Relaxed structures from a DFT study of a free-standing (011) film of 5 cation layers cut from polar orthorhombic (Pmn21) HfO2; indexed on a 3.4 × 5.1 × 3.8 Å cell, with 1 × (OH⁻ added on the positive face and H⁺ added on the negative face) per 43 Å² cell, faces named by its polarization as cut

They can include metastable forms, forms that only their symmetry keeps from distorting, and reference structures, such as a clean host or a free molecule. Many lattices were held, and may come from another functional. Learned potentials proposed many of the starting structures, and made any amorphous part.

A film (2 H, 20 Hf and 41 O atoms), relaxed in r2SCAN+rVV10:
63
Lattice="6.8114 0 0 3.4057 6.3776 0 0 0 30" pbc="T T F"
H 8.435 5.49 6.978
O 8.467 4.696 7.526
O 3.482 0.526 8.133
O 6.726 0.536 8.106
O 5.109 4.026 8.068
Hf 5.062 1.974 8.705
O 3.109 2.872 8.79
Hf 1.69 1.425 8.909
Hf 3.354 4.918 8.9
Hf 6.824 4.906 8.939
O 7.018 2.829 9.032
O 5.118 5.933 9.802
O 8.496 5.759 9.883
O 5.018 2.021 10.737
O 1.781 1.963 10.927
O 3.476 4.335 11.005
O 6.746 4.415 11.08
O 6.788 0.346 11.834
Hf 6.821 2.432 11.861
Hf 5.047 5.468 11.891
Hf 8.502 5.551 11.894
Hf 3.412 2.486 12.031
O 3.319 0.314 12.335
O 5.119 3.545 12.822
O 8.645 3.725 12.843
O 7.09 1.977 13.843
O 8.598 6.341 13.911
O 4.846 5.828 14.031
O 3.426 2.236 14.16
Hf 3.31 0.156 14.731
O 6.842 4.449 14.702
Hf 8.415 3.21 14.908
Hf 4.987 3.61 14.929
Hf 6.705 0.38 15.148
O 3.121 4.546 15.477
O 1.774 1.321 15.851
O 5.564 1.972 15.979
O 7.555 6.18 16.543
O 5.182 4.577 16.777
O 8.116 3.629 17.094
O 6.835 0.239 17.322
Hf 3.229 4.549 17.647
O 3.469 2.534 17.659
Hf 4.863 1.129 17.918
Hf 1.523 1.659 17.929
Hf 6.598 4.688 18.155
O 2.793 0.242 18.64
O 6.424 2.472 18.637
O 8.578 5.505 18.899
O 4.506 4.6 19.273
O 1.795 2.411 19.887
O 4.671 1.466 20.165
O 6.788 4.466 20.418
Hf 6.551 2.393 20.737
Hf 8.267 5.849 20.854
O 6.848 0.388 21.011
Hf 4.818 5.21 21.107
Hf 3.091 2.345 21.352
O 2.792 4.455 21.61
O 3.046 0.243 21.786
O 5.005 3.271 21.892
O 7.997 2.406 22.421
H 7.918 3.152 23.022

A film (2 H, 20 Hf and 41 O atoms), relaxed in r2SCAN+rVV10:
63
Lattice="6.8114 0 0 3.4057 6.3776 0 0 0 30.1" pbc="T T F"
H 8.437 4.912 6.976
O 8.476 4.349 7.758
O 5.125 4.267 7.993
O 3.423 0.275 8.162
O 6.775 0.318 8.176
O 3.32 2.602 8.92
Hf 1.7 1.326 9.021
Hf 5.068 1.297 8.994
Hf 3.466 4.701 8.963
Hf 6.747 4.716 9.023
O 6.827 2.582 9.231
O 8.482 5.82 9.936
O 5.154 5.892 9.972
O 4.974 1.786 11.025
O 1.775 1.966 11.018
O 3.491 4.243 11.039
O 6.795 4.355 11.177
O 6.826 0.259 11.933
Hf 6.781 2.365 11.927
Hf 5.04 5.396 12.009
Hf 8.475 5.595 12.006
Hf 3.375 2.463 12.17
O 3.246 0.26 12.489
O 5.121 3.502 12.927
O 8.727 3.814 12.986
O 7.168 1.948 13.889
O 5.173 0.029 13.985
O 4.81 5.781 14.162
O 3.417 2.236 14.293
Hf 3.274 0.152 14.825
O 6.829 4.446 14.79
Hf 8.396 3.216 15.009
Hf 4.953 3.637 15.036
Hf 6.682 0.389 15.247
O 3.088 4.565 15.596
O 1.758 1.313 15.952
O 5.61 2.015 16.067
O 7.59 6.207 16.609
O 5.172 4.6 16.882
O 8.101 3.635 17.204
O 6.825 0.251 17.433
O 3.467 2.548 17.742
Hf 3.213 4.563 17.751
Hf 4.856 1.141 18.011
Hf 1.513 1.666 18.023
Hf 6.586 4.688 18.263
O 2.803 0.254 18.713
O 6.411 2.481 18.744
O 8.564 5.512 19.001
O 4.501 4.616 19.376
O 1.787 2.407 19.987
O 4.66 1.471 20.267
O 6.778 4.47 20.522
Hf 6.541 2.395 20.84
Hf 8.256 5.855 20.955
O 6.836 0.392 21.121
Hf 4.806 5.212 21.214
Hf 3.081 2.347 21.453
O 2.781 4.457 21.708
O 3.033 0.246 21.886
O 4.995 3.274 21.996
O 7.988 2.411 22.523
H 7.911 3.157 23.124

A film (2 H, 20 Hf and 41 O atoms), relaxed in r2SCAN+rVV10:
63
Lattice="6.8114 0 0 3.4057 6.3776 0 0 0 29.9" pbc="T T F"
H 5.191 3.642 6.983
O 5.203 4.361 7.619
O 6.85 0.319 8.008
O 3.444 0.146 8.072
O 8.443 3.742 8.055
O 3.644 2.489 8.596
Hf 1.779 1.399 8.797
Hf 3.411 4.556 8.796
Hf 5.124 1.101 8.883
Hf 6.861 4.625 8.963
O 6.562 2.508 9.36
O 8.591 5.619 9.773
O 5.173 5.863 9.771
O 3.712 4.036 10.728
O 1.791 2.036 10.751
O 4.841 1.479 10.978
O 6.853 4.38 11.107
Hf 6.676 2.289 11.621
O 6.823 0.194 11.699
Hf 4.998 5.332 11.795
Hf 8.363 5.725 11.896
Hf 3.317 2.453 12.044
O 3.106 0.283 12.391
O 5.132 3.414 12.723
O 2.147 4.015 12.845
O 7.325 1.972 13.566
O 5.126 0.197 13.793
O 4.75 5.754 13.979
O 3.408 2.28 14.173
O 6.82 4.496 14.525
Hf 3.201 0.197 14.643
Hf 8.377 3.278 14.795
Hf 4.912 3.698 14.829
Hf 6.67 0.446 15.032
O 3.045 4.643 15.423
O 1.723 1.35 15.749
O 5.69 2.113 15.835
O 7.597 6.278 16.389
O 5.165 4.669 16.671
O 8.08 3.688 17.004
O 6.806 0.308 17.238
O 3.461 2.602 17.507
Hf 3.192 4.621 17.546
Hf 4.846 1.196 17.804
Hf 1.493 1.721 17.813
Hf 6.567 4.739 18.064
O 2.794 0.313 18.499
O 6.393 2.537 18.544
O 8.544 5.565 18.797
O 4.491 4.67 19.171
O 1.774 2.46 19.779
O 4.644 1.523 20.06
O 6.762 4.523 20.324
Hf 6.525 2.447 20.637
Hf 8.24 5.908 20.751
O 6.819 0.444 20.92
Hf 4.789 5.264 21.011
Hf 3.064 2.399 21.247
O 2.765 4.509 21.502
O 3.018 0.299 21.683
O 4.977 3.324 21.79
O 7.973 2.463 22.318
H 7.896 3.211 22.917
